Relaxed structures from a DFT study of interstitial H in amorphous In-Ga-Zn oxide (In:Ga:Zn = 2:1:1)

They can include metastable forms and reference structures, such as a clean host or a free molecule. Learned potentials proposed many of the starting structures, and made any amorphous part.

A periodic cell (Ga18HIn36O99Zn18, charge +1), relaxed in r2SCAN:
172
Lattice="13.0015 0 0 0 13.0015 0 0 0 13.0015" pbc="T T T"
O 0.487 0.456 0.036
O 3.166 1.655 0.059
O 12.062 6.333 0.106
Zn 7.257 2.829 0.17
In 2.746 3.648 0.239
O 0.721 4.144 0.324
O 7.814 6.279 0.435
Ga 2.17 12.644 0.407
In 9.539 12.676 0.437
O 11.245 11.437 0.526
O 6.607 0.953 0.591
In 1.108 6.395 0.584
O 9.565 8.727 0.647
Ga 7.789 8.126 0.704
In 3.842 8.575 0.733
O 4.411 10.594 0.727
O 5.656 3.94 0.852
Ga 9.205 5.199 0.964
O 3.131 5.575 0.966
O 5.449 7.343 1.03
Zn 4.736 1.34 1.113
O 1.865 8.287 1.161
O 11.337 3.597 1.378
O 1.111 11.287 1.385
Ga 9.969 2.434 1.536
O 8.444 3.603 1.703
O 12.117 8.69 1.706
In 12.492 12.698 1.816
Ga 0.784 9.533 1.906
O 3.273 12.979 1.912
O 8.891 11.484 2.047
O 10.561 0.752 2.099
In 10.431 9.963 2.097
O 2.433 3.25 2.375
In 0.171 3.567 2.411
O 9.976 5.983 2.424
O 7.309 8.789 2.409
Zn 6.903 0.681 2.594
O 0.974 5.684 2.684
Zn 7.295 10.656 2.748
In 4.229 11.246 2.689
O 0.381 1.386 2.837
Ga 2.863 5.048 2.815
Zn 2.398 1.384 2.949
O 5.424 2.002 2.865
In 6.163 4.011 2.905
Zn 11.293 7.307 2.881
In 5.697 7.516 3.137
O 4.16 9.018 3.084
O 6.082 12.008 3.257
O 4.612 5.573 3.445
O 11.542 11.362 3.389
O 7.298 5.62 3.704
O 8.302 1.099 3.845
O 10.072 8.687 3.826
O 0.943 9.504 3.762
In 9.701 12.478 3.849
Ga 9.12 5.318 3.894
O 9.889 3.706 4.352
O 3.535 11.267 4.637
O 3.158 0.998 4.732
Zn 5.089 1.63 4.746
O 12.839 3.5 4.686
O 2.401 4.722 4.704
In 0.904 6.338 4.697
O 11.866 6.558 4.691
Zn 8.323 9.1 4.668
Ga 12.808 10.667 4.666
O 8.283 11.088 4.708
In 2.847 9.32 4.844
O 0.629 12.336 4.808
In 12.695 1.263 4.864
Ga 9.303 2.103 5.049
O 10.706 0.865 5.136
O 5.881 3.488 5.073
O 6.574 8.024 5.071
O 2.512 7.379 5.317
H 2.606 1.53 5.367
Zn 11.364 4.6 5.37
In 4.345 4.874 5.502
Zn 6.714 11.9 5.48
O 9.345 6.184 5.568
Zn 7.336 6.328 5.638
Ga 2.336 12.279 5.593
In 10.691 8.005 5.838
O 5.839 0.459 6.036
O 11.952 9.744 6.024
O 1.248 1.566 6.212
In 1.363 3.679 6.373
O 1.61 10.52 6.415
O 8.86 8.791 6.57
O 8.627 2.362 6.704
Zn 6.952 3.341 6.689
O 3.509 3.351 6.721
O 0.937 5.793 6.827
O 3.884 9.048 6.789
In 5.908 8.765 6.925
O 4.769 6.212 7.037
O 7.354 5.236 7.238
O 6.702 10.686 7.197
O 11.248 4.591 7.32
In 2.835 7.005 7.369
O 3.017 12.613 7.393
In 9.357 5.537 7.838
In 8.952 10.396 7.802
In 12.929 10.438 7.796
In 4.952 0.691 7.87
O 10.735 7.193 7.937
O 9.457 12.351 8.045
O 12.656 12.567 8.006
In 3.037 10.52 8.051
In 1.319 0.902 8.229
O 6.388 2.319 8.253
O 0.461 2.931 8.279
In 8.275 1.079 8.358
In 12.586 6.042 8.381
Ga 3.751 3.605 8.505
O 10.996 10.191 8.74
O 2.512 4.961 8.797
O 3.434 1.786 8.908
In 6.098 5.999 8.866
O 6.133 8.051 8.852
In 11.446 3.216 8.98
Ga 11.071 12.686 8.953
O 6.492 12.795 9.025
O 10.408 1.437 9.122
O 12.944 7.975 9.108
Ga 6.321 10.971 9.161
O 2.968 7.702 9.297
Ga 11.153 8.455 9.348
O 1.4 10.361 9.31
O 9.555 4.108 9.441
O 4.592 10.409 9.378
O 5.174 4.248 9.465
O 7.899 10.049 9.629
O 8.066 6.278 9.756
Zn 1.206 3.714 9.949
Ga 6.368 2.901 10.112
O 12.523 4.788 10.098
Zn 4.659 8.469 10.14
O 1.235 1.294 10.336
O 7.955 1.746 10.382
Zn 8.093 8.134 10.364
In 3.127 5.851 10.605
In 1.426 8.673 10.596
Ga 8.688 4.912 10.847
O 10.109 8.042 10.755
O 11.679 12.6 10.774
In 3.269 1.387 11.006
O 5.058 6.517 11.011
O 5.329 1.71 11.082
Zn 9.789 1.89 11.054
O 2.765 3.738 11.138
O 11.699 2.472 11.309
O 5.947 11.366 11.338
Ga 12.794 0.973 11.418
In 6.796 0.267 11.48
O 7.128 4.078 11.484
O 1.633 6.822 11.597
O 3.523 9.188 11.637
O 12.701 9.329 11.7
Zn 7.742 10.444 11.682
Zn 12.072 11.06 11.796
O 8.554 12.12 11.765
O 3.036 12.303 11.794
Ga 4.25 10.909 11.866
O 7.21 8.699 12.053
In 11.921 4.382 12.289
O 9.837 4.816 12.267
In 11.226 8.094 12.553
In 5.863 5.701 12.761
O 9.26 1.733 12.931

A periodic cell (Ga18HIn36O99Zn18, charge +1), relaxed in HSE06:
172
Lattice="13.0015 0 0 0 13.0015 0 0 0 13.0015" pbc="T T T"
O 0.487 0.461 0.033
O 3.182 1.681 0.051
O 12.091 6.341 0.079
Zn 7.239 2.861 0.182
In 2.71 3.646 0.238
O 0.709 4.154 0.325
Ga 2.159 12.634 0.408
In 9.557 12.65 0.424
O 7.803 6.288 0.467
O 11.257 11.431 0.518
O 6.602 0.989 0.585
In 1.117 6.394 0.591
Ga 7.837 8.131 0.724
In 3.822 8.585 0.706
O 9.61 8.698 0.669
O 4.358 10.597 0.738
O 5.685 3.991 0.879
Ga 9.195 5.194 0.966
O 3.115 5.548 0.978
Zn 4.729 1.349 1.124
O 5.39 7.344 1.053
O 1.87 8.283 1.177
O 11.36 3.578 1.369
O 1.093 11.289 1.367
Ga 9.993 2.415 1.49
O 8.483 3.578 1.665
O 12.131 8.689 1.717
In 12.488 12.702 1.805
Ga 0.79 9.537 1.907
O 3.26 12.984 1.903
O 8.92 11.465 2.032
O 10.566 0.74 2.082
In 10.456 9.959 2.1
O 2.41 3.247 2.379
In 0.172 3.568 2.413
O 9.982 5.957 2.428
O 7.296 8.794 2.397
Zn 6.893 0.699 2.596
O 0.97 5.68 2.694
Zn 7.309 10.672 2.737
In 4.217 11.255 2.694
O 0.363 1.38 2.839
Ga 2.856 5.042 2.817
Zn 2.376 1.377 2.95
O 5.419 2.023 2.874
In 6.123 4.033 2.929
Zn 11.279 7.304 2.888
In 5.676 7.555 3.138
O 4.156 9.038 3.116
O 6.069 12.012 3.205
O 11.545 11.369 3.38
O 4.603 5.59 3.463
O 7.312 5.578 3.715
O 8.317 1.091 3.827
O 10.082 8.694 3.827
O 0.958 9.547 3.753
In 9.705 12.48 3.822
Ga 9.13 5.303 3.903
O 9.884 3.701 4.392
O 3.511 11.278 4.625
O 3.129 1.006 4.739
O 12.845 3.498 4.683
O 2.404 4.737 4.706
In 0.899 6.314 4.706
O 11.874 6.562 4.703
Zn 8.342 9.12 4.691
Ga 12.808 10.681 4.657
O 8.267 11.103 4.667
Zn 5.061 1.636 4.754
In 2.835 9.333 4.848
O 0.616 12.348 4.832
In 12.691 1.266 4.86
Ga 9.305 2.083 5.045
O 10.71 0.855 5.117
O 5.854 3.492 5.091
O 6.581 8.022 5.075
H 2.571 1.526 5.371
Zn 11.371 4.593 5.38
O 2.425 7.425 5.371
In 4.331 4.871 5.51
Zn 6.717 11.899 5.493
O 9.352 6.193 5.564
Zn 7.349 6.323 5.625
Ga 2.326 12.28 5.602
In 10.712 8.011 5.835
O 5.796 0.44 6.031
O 11.977 9.743 6.015
O 1.228 1.575 6.217
In 1.361 3.671 6.376
O 1.615 10.543 6.421
O 8.917 8.824 6.568
O 8.593 2.299 6.688
Zn 6.955 3.338 6.697
O 3.486 3.367 6.731
O 0.933 5.754 6.834
O 3.877 9.062 6.778
In 5.883 8.76 6.91
O 4.752 6.206 7.026
O 7.37 5.239 7.241
O 6.725 10.655 7.176
O 11.242 4.579 7.328
In 2.832 6.999 7.376
O 3.005 12.623 7.404
In 9.366 5.54 7.836
In 8.983 10.38 7.844
In 12.928 10.466 7.776
In 4.948 0.697 7.872
O 10.746 7.177 7.931
In 3.032 10.526 8.045
O 12.663 12.575 8.023
O 9.464 12.336 8.09
In 1.321 0.915 8.23
O 6.384 2.308 8.254
O 0.458 2.927 8.288
In 8.263 1.058 8.359
In 12.584 6.016 8.372
Ga 3.756 3.612 8.51
O 11.02 10.154 8.727
O 2.525 4.967 8.817
O 6.105 8.031 8.818
O 3.444 1.795 8.912
In 6.112 5.997 8.86
In 11.451 3.224 8.993
Ga 11.082 12.716 8.959
O 6.49 12.78 8.981
O 10.411 1.454 9.11
O 12.948 7.909 9.139
Ga 6.324 10.964 9.107
O 2.963 7.689 9.293
Ga 11.177 8.428 9.342
O 1.392 10.314 9.276
O 4.604 10.407 9.336
O 9.566 4.127 9.439
O 5.196 4.251 9.443
O 7.878 10.031 9.624
O 8.062 6.28 9.767
Zn 1.212 3.727 9.945
Ga 6.37 2.891 10.106
O 12.526 4.788 10.095
Zn 4.648 8.475 10.115
O 1.25 1.278 10.333
O 7.95 1.722 10.368
Zn 8.134 8.122 10.408
In 3.138 5.851 10.614
In 1.418 8.65 10.581
Ga 8.688 4.906 10.846
O 10.137 8.049 10.759
O 11.689 12.612 10.771
In 3.272 1.398 11.009
Zn 9.794 1.87 11.037
O 5.058 6.501 11.028
O 5.33 1.694 11.059
O 2.763 3.747 11.145
O 11.715 2.484 11.299
O 5.917 11.397 11.345
Ga 12.805 0.985 11.414
In 6.796 0.277 11.503
O 7.14 4.059 11.475
O 1.685 6.843 11.626
O 3.536 9.207 11.624
O 12.713 9.33 11.692
Zn 7.679 10.452 11.662
Zn 12.092 11.066 11.794
O 8.521 12.112 11.791
O 3.028 12.317 11.799
Ga 4.235 10.925 11.879
O 7.242 8.691 12.081
In 11.917 4.389 12.292
O 9.84 4.845 12.268
In 11.253 8.096 12.548
In 5.859 5.737 12.787
O 9.307 1.684 12.905

A periodic cell (Ga18In36O99Zn18), relaxed in r2SCAN:
171
Lattice="13.0015 0 0 0 13.0015 0 0 0 13.0015" pbc="T T T"
O 0.482 0.439 0.036
O 3.193 1.686 0.034
O 12.07 6.336 0.091
Zn 7.241 2.839 0.162
In 2.765 3.673 0.201
O 0.736 4.165 0.29
Ga 2.164 12.636 0.407
In 9.549 12.659 0.437
O 7.81 6.288 0.456
O 11.253 11.417 0.538
O 6.625 0.957 0.576
In 1.111 6.407 0.576
Ga 7.784 8.137 0.723
O 9.559 8.736 0.667
O 5.665 3.98 0.836
In 3.835 8.621 0.752
O 4.408 10.634 0.761
O 3.145 5.602 0.94
Ga 9.207 5.2 0.956
O 5.442 7.383 1.042
Zn 4.743 1.341 1.115
O 1.861 8.297 1.166
O 11.37 3.576 1.352
O 1.122 11.272 1.402
Ga 9.995 2.421 1.508
O 8.468 3.588 1.673
O 12.114 8.675 1.704
In 12.501 12.674 1.835
O 3.276 0 1.872
Ga 0.774 9.526 1.938
O 10.57 0.743 2.101
In 10.443 9.957 2.128
O 8.898 11.476 2.055
O 2.432 3.281 2.316
In 0.197 3.552 2.386
O 10.012 5.956 2.415
O 7.297 8.807 2.423
Zn 6.914 0.693 2.603
O 0.984 5.685 2.677
Zn 7.28 10.678 2.747
O 0.393 1.37 2.823
O 5.487 2.042 2.827
Ga 2.882 5.06 2.789
In 4.181 11.301 2.754
In 6.187 4.038 2.891
Zn 11.317 7.29 2.891
Zn 2.431 1.44 2.951
O 4.131 9.078 3.11
In 5.652 7.569 3.152
O 6.071 12.024 3.271
O 4.63 5.599 3.426
O 11.57 11.352 3.42
O 7.345 5.606 3.695
O 10.055 8.65 3.819
O 0.896 9.448 3.787
O 8.322 1.081 3.854
Ga 9.16 5.301 3.895
In 9.72 12.458 3.861
O 9.936 3.69 4.346
O 3.254 1.12 4.602
Zn 5.059 1.677 4.733
O 12.886 3.445 4.679
O 2.437 4.694 4.669
In 0.945 6.331 4.7
O 11.895 6.545 4.698
Zn 8.313 9.094 4.661
O 8.281 11.08 4.706
O 3.426 11.332 4.689
In 12.705 1.201 4.847
Ga 12.859 10.644 4.773
O 0.684 12.298 4.848
In 2.789 9.368 4.893
Ga 9.323 2.095 5.046
O 5.9 3.52 5.058
O 6.571 8.011 5.064
O 10.713 0.848 5.152
O 2.596 7.353 5.258
Zn 11.43 4.568 5.359
In 4.361 4.899 5.492
Zn 6.721 11.928 5.474
Ga 2.436 12.732 5.483
O 9.36 6.172 5.564
Zn 7.348 6.315 5.617
In 10.676 7.996 5.833
O 5.877 0.504 6.034
O 11.805 9.797 6.045
O 1.235 1.418 6.23
In 1.467 3.535 6.275
O 1.461 10.174 6.489
O 8.824 8.761 6.575
O 8.64 2.37 6.697
Zn 6.95 3.331 6.673
O 3.567 3.375 6.737
O 0.99 5.75 6.795
O 3.909 9.053 6.773
In 5.925 8.77 6.921
O 4.79 6.23 7.034
O 7.363 5.231 7.226
O 6.716 10.695 7.182
O 11.266 4.575 7.297
In 2.851 7.034 7.337
O 2.997 12.6 7.361
In 4.942 0.699 7.846
In 9.369 5.505 7.814
In 8.948 10.375 7.803
O 10.736 7.162 7.932
In 12.879 10.334 7.861
In 2.973 10.526 7.982
O 12.635 12.489 8.041
O 9.444 12.335 8.063
In 1.285 0.836 8.245
O 0.498 2.908 8.242
In 8.268 1.072 8.34
O 6.403 2.325 8.25
In 12.624 6.037 8.324
Ga 3.757 3.615 8.523
O 2.532 4.987 8.795
O 10.942 10.138 8.793
O 3.442 1.787 8.903
In 6.102 6 8.852
O 6.136 8.054 8.855
In 11.479 3.208 8.953
Ga 11.058 12.676 8.961
O 6.482 12.8 9.011
O 10.422 1.438 9.097
O 12.931 7.987 9.084
Ga 6.296 10.978 9.137
O 2.958 7.718 9.279
O 4.564 10.419 9.308
O 9.585 4.106 9.437
Ga 11.121 8.394 9.369
O 1.401 10.402 9.36
O 5.19 4.253 9.472
O 7.871 10.045 9.626
O 8.062 6.267 9.748
Zn 1.227 3.731 9.895
Ga 6.385 2.9 10.105
O 12.544 4.797 10.057
Zn 4.638 8.511 10.104
O 1.238 1.258 10.333
O 7.971 1.731 10.369
Zn 8.06 8.123 10.359
In 3.127 5.88 10.596
In 1.423 8.696 10.589
Ga 8.702 4.909 10.835
O 10.082 7.983 10.778
O 11.646 12.611 10.796
In 3.278 1.382 10.993
Zn 9.808 1.884 11.03
O 5.057 6.535 11.007
O 5.343 1.711 11.072
O 2.77 3.747 11.103
O 11.722 2.483 11.281
O 5.93 11.368 11.317
Ga 12.796 0.969 11.42
In 6.804 0.264 11.472
O 7.151 4.068 11.476
O 1.631 6.85 11.589
O 3.539 9.207 11.644
O 12.671 9.322 11.683
Zn 7.719 10.435 11.67
Zn 12.058 11.057 11.791
O 8.546 12.1 11.776
O 3.031 12.309 11.793
Ga 4.249 10.927 11.898
O 7.206 8.69 12.064
In 11.934 4.392 12.262
O 9.847 4.828 12.261
In 11.21 8.096 12.568
In 5.853 5.743 12.765
O 9.305 1.706 12.907

A periodic cell (Ga18In36O99Zn18), relaxed in HSE06:
171
Lattice="13.0015 0 0 0 13.0015 0 0 0 13.0015" pbc="T T T"
O 0.484 0.44 0.033
O 3.212 1.713 0.023
O 12.096 6.344 0.067
Zn 7.216 2.876 0.176
In 2.729 3.67 0.197
O 0.724 4.177 0.289
Ga 2.154 12.62 0.409
In 9.574 12.628 0.425
O 7.796 6.294 0.492
O 11.272 11.408 0.533
O 6.621 0.995 0.572
In 1.12 6.406 0.581
Ga 7.833 8.141 0.745
In 3.813 8.634 0.722
O 9.605 8.707 0.688
O 4.359 10.637 0.77
O 5.692 4.031 0.868
O 3.133 5.575 0.946
Ga 9.194 5.192 0.959
Zn 4.736 1.349 1.125
O 5.381 7.391 1.071
O 1.865 8.292 1.179
O 11.391 3.559 1.341
O 1.107 11.272 1.386
Ga 10.021 2.399 1.46
O 8.507 3.558 1.63
O 12.129 8.672 1.716
In 12.499 12.679 1.827
O 3.264 0.004 1.865
Ga 0.781 9.527 1.939
O 8.93 11.456 2.041
O 10.577 0.729 2.087
In 10.471 9.952 2.133
O 2.412 3.28 2.316
In 0.198 3.555 2.386
O 10.014 5.93 2.419
O 7.284 8.812 2.414
Zn 6.905 0.713 2.607
O 0.986 5.684 2.683
Zn 7.299 10.693 2.738
O 0.374 1.371 2.82
O 5.478 2.058 2.836
Ga 2.877 5.055 2.789
In 4.172 11.307 2.757
In 6.144 4.055 2.921
Zn 11.302 7.284 2.896
Zn 2.408 1.433 2.952
O 4.123 9.1 3.147
In 5.627 7.613 3.157
O 6.061 12.028 3.223
O 4.621 5.619 3.445
O 11.573 11.359 3.412
O 7.361 5.553 3.713
O 8.336 1.072 3.837
O 10.065 8.656 3.818
O 0.914 9.493 3.779
In 9.725 12.461 3.834
Ga 9.171 5.282 3.904
O 9.933 3.681 4.384
O 3.209 1.13 4.617
Zn 5.022 1.674 4.737
O 12.893 3.453 4.667
O 2.441 4.703 4.669
In 0.939 6.298 4.71
O 11.903 6.547 4.707
Zn 8.331 9.115 4.684
O 8.267 11.097 4.668
O 3.416 11.342 4.68
In 12.702 1.214 4.838
Ga 12.864 10.666 4.761
In 2.773 9.383 4.905
O 0.673 12.322 4.851
Ga 9.324 2.074 5.043
O 10.719 0.838 5.129
O 5.868 3.519 5.077
O 6.576 8.01 5.068
O 2.506 7.392 5.32
Zn 11.435 4.56 5.37
In 4.347 4.893 5.501
Zn 6.719 11.926 5.481
Ga 2.426 12.721 5.489
O 9.37 6.178 5.561
Zn 7.362 6.312 5.605
In 10.697 8.001 5.827
O 5.83 0.482 6.027
O 11.842 9.785 6.032
O 1.191 1.442 6.247
In 1.459 3.532 6.281
O 1.469 10.249 6.482
O 8.881 8.79 6.57
O 8.607 2.307 6.681
Zn 6.953 3.328 6.679
O 3.539 3.394 6.75
O 0.979 5.695 6.799
O 3.891 9.066 6.77
In 5.89 8.761 6.907
O 4.778 6.226 7.019
O 7.38 5.233 7.229
O 6.733 10.658 7.16
O 11.258 4.559 7.306
In 2.85 7.018 7.352
O 2.983 12.62 7.369
In 4.937 0.711 7.848
In 9.379 5.506 7.811
In 8.97 10.358 7.839
In 12.882 10.367 7.838
O 10.746 7.146 7.924
In 2.969 10.545 7.978
O 9.446 12.317 8.105
O 12.638 12.498 8.057
In 1.28 0.853 8.246
In 8.255 1.049 8.341
O 6.399 2.316 8.25
O 0.495 2.909 8.272
In 12.618 6.011 8.312
Ga 3.761 3.624 8.532
O 2.552 5.005 8.812
In 6.117 5.998 8.846
O 6.103 8.034 8.822
O 10.967 10.105 8.773
O 3.455 1.799 8.91
In 11.483 3.216 8.971
Ga 11.064 12.7 8.966
O 6.478 12.785 8.961
O 10.425 1.451 9.085
O 12.94 7.929 9.095
Ga 6.299 10.972 9.083
O 2.954 7.707 9.278
O 1.395 10.36 9.332
O 4.574 10.423 9.272
O 9.593 4.123 9.433
Ga 11.148 8.371 9.357
O 5.213 4.256 9.451
O 7.849 10.025 9.62
O 8.056 6.268 9.763
Zn 1.229 3.763 9.895
Ga 6.387 2.887 10.099
O 12.538 4.808 10.057
Zn 4.626 8.523 10.078
O 1.257 1.218 10.332
O 7.968 1.701 10.355
Zn 8.105 8.109 10.406
In 3.142 5.885 10.609
In 1.411 8.671 10.566
Ga 8.7 4.899 10.833
O 10.114 7.992 10.776
O 11.651 12.62 10.795
In 3.281 1.386 10.995
O 5.345 1.69 11.049
Zn 9.816 1.855 11.011
O 5.059 6.517 11.034
O 2.764 3.76 11.107
O 11.744 2.494 11.268
O 5.905 11.401 11.323
Ga 12.808 0.976 11.415
In 6.809 0.275 11.501
O 7.166 4.039 11.465
O 1.677 6.871 11.613
O 3.557 9.224 11.632
Zn 7.658 10.441 11.65
O 12.68 9.319 11.669
Zn 12.079 11.061 11.789
O 8.515 12.088 11.807
O 3.027 12.322 11.803
Ga 4.24 10.943 11.908
O 7.24 8.682 12.094
In 11.927 4.398 12.267
O 9.848 4.859 12.261
In 11.236 8.095 12.561
In 5.839 5.785 12.804
O 9.368 1.649 12.878

A periodic cell (Ga18HIn36O99Zn18, charge +1), relaxed in r2SCAN:
172
Lattice="13.0015 0 0 0 13.0015 0 0 0 13.0015" pbc="T T T"
O 0.474 0.472 0.033
O 3.188 1.642 0.019
O 12.089 6.343 0.082
Zn 7.25 2.838 0.159
In 2.743 3.636 0.199
O 0.73 4.153 0.3
O 7.794 6.291 0.447
Ga 2.152 12.643 0.393
In 9.498 12.685 0.434
O 11.204 11.43 0.526
O 6.631 0.953 0.576
In 1.126 6.378 0.588
O 9.539 8.728 0.642
Ga 7.757 8.139 0.707
O 5.668 3.961 0.836
In 3.831 8.629 0.777
O 4.403 10.643 0.773
O 3.155 5.563 0.939
Ga 9.193 5.214 0.951
O 5.433 7.381 1.045
Zn 4.744 1.337 1.108
O 1.845 8.295 1.142
O 11.381 3.567 1.355
O 1.085 11.281 1.383
Ga 9.988 2.437 1.501
O 8.47 3.598 1.669
O 12.093 8.696 1.695
In 12.464 12.701 1.788
Ga 0.762 9.53 1.913
O 3.259 12.988 1.865
O 8.857 11.485 2.044
O 10.536 0.751 2.094
In 10.397 9.961 2.092
O 2.414 3.255 2.316
In 0.19 3.537 2.409
O 10.017 5.963 2.404
O 7.287 8.812 2.411
Zn 6.888 0.694 2.613
O 0.991 5.674 2.681
Zn 7.239 10.68 2.733
O 5.462 2.038 2.83
Ga 2.885 5.036 2.79
In 4.155 11.307 2.773
O 0.381 1.324 2.86
Zn 2.423 1.421 2.948
In 6.178 4.028 2.895
Zn 11.319 7.298 2.884
O 4.125 9.084 3.1
In 5.647 7.564 3.153
O 6.044 12.023 3.293
O 4.628 5.591 3.428
O 11.531 11.379 3.369
O 7.357 5.584 3.685
O 10.061 8.669 3.807
O 0.883 9.464 3.779
In 9.676 12.471 3.845
O 8.291 1.093 3.867
Ga 9.172 5.29 3.88
O 9.948 3.684 4.341
O 3.251 1.089 4.592
Zn 8.313 9.093 4.627
Ga 12.738 10.643 4.649
Zn 5.041 1.693 4.745
O 12.877 3.428 4.697
O 2.427 4.68 4.667
In 0.954 6.336 4.7
O 11.904 6.555 4.689
O 8.271 11.078 4.703
O 3.335 11.312 4.697
In 12.686 1.167 4.871
In 2.782 9.34 4.879
Ga 9.318 2.099 5.046
O 6.604 7.987 5.038
O 0.623 12.213 5.037
O 10.691 0.832 5.148
O 5.882 3.529 5.066
O 2.65 7.326 5.205
Zn 11.429 4.574 5.364
In 4.344 4.921 5.502
Zn 6.721 11.94 5.473
Ga 2.413 12.745 5.5
O 9.375 6.169 5.556
Zn 7.357 6.281 5.593
In 10.66 7.988 5.82
O 5.853 0.501 6.035
O 11.806 9.793 5.994
O 1.243 1.413 6.22
In 1.46 3.543 6.273
O 8.803 8.768 6.574
O 8.641 2.382 6.698
Zn 6.949 3.338 6.667
O 3.555 3.371 6.726
O 4.045 9.061 6.689
O 1.014 5.806 6.803
O 1.543 9.76 6.781
In 6.051 8.76 6.914
O 4.764 6.221 7.066
O 7.373 5.237 7.222
O 6.733 10.722 7.197
O 11.282 4.614 7.302
In 2.86 7.146 7.309
O 2.973 12.552 7.369
In 9.379 5.524 7.828
In 12.855 10.325 7.79
In 8.946 10.401 7.785
In 4.958 0.712 7.856
O 10.759 7.202 7.938
In 3.105 10.488 7.941
O 9.456 12.352 8.051
O 12.673 12.439 8.078
In 1.291 0.851 8.232
In 8.286 1.092 8.343
O 6.402 2.341 8.251
O 0.51 2.909 8.254
In 12.643 6.103 8.318
Ga 3.753 3.618 8.507
O 2.528 4.987 8.804
In 6.11 5.995 8.838
O 10.964 10.177 8.772
O 3.435 1.78 8.879
In 11.486 3.235 8.946
O 6.16 8.052 8.864
Ga 11.067 12.666 8.963
O 6.487 12.811 9.026
O 10.453 1.441 9.089
O 12.959 8.1 9.086
Ga 6.315 10.987 9.147
O 2.949 7.774 9.279
O 4.586 10.411 9.342
O 9.585 4.101 9.436
Ga 11.128 8.438 9.377
O 5.17 4.262 9.483
O 1.522 10.516 9.535
O 7.889 10.055 9.621
O 8.082 6.269 9.734
Zn 1.215 3.812 9.878
O 12.533 4.851 10.036
Ga 6.381 2.91 10.106
Zn 4.665 8.494 10.136
H 1.661 11.263 10.143
O 1.25 1.113 10.319
Zn 8.05 8.128 10.345
O 7.975 1.745 10.364
In 3.174 5.847 10.584
In 1.442 8.623 10.665
Ga 8.703 4.909 10.833
O 10.088 8.026 10.777
O 11.642 12.6 10.797
In 3.267 1.39 10.972
Zn 9.818 1.901 11.013
O 5.071 6.546 11.011
O 5.333 1.712 11.062
O 2.744 3.702 11.098
O 11.749 2.503 11.252
O 5.924 11.374 11.333
Ga 12.789 0.969 11.405
In 6.801 0.272 11.457
O 7.147 4.076 11.472
O 1.652 6.767 11.587
O 3.524 9.197 11.66
O 12.695 9.33 11.695
Zn 7.722 10.439 11.67
O 2.961 12.246 11.75
Zn 12.009 11.045 11.809
O 8.542 12.107 11.755
Ga 4.25 10.92 11.917
O 7.185 8.697 12.046
In 11.934 4.395 12.271
O 9.851 4.846 12.26
In 11.21 8.09 12.569
In 5.837 5.732 12.779
O 9.309 1.732 12.887
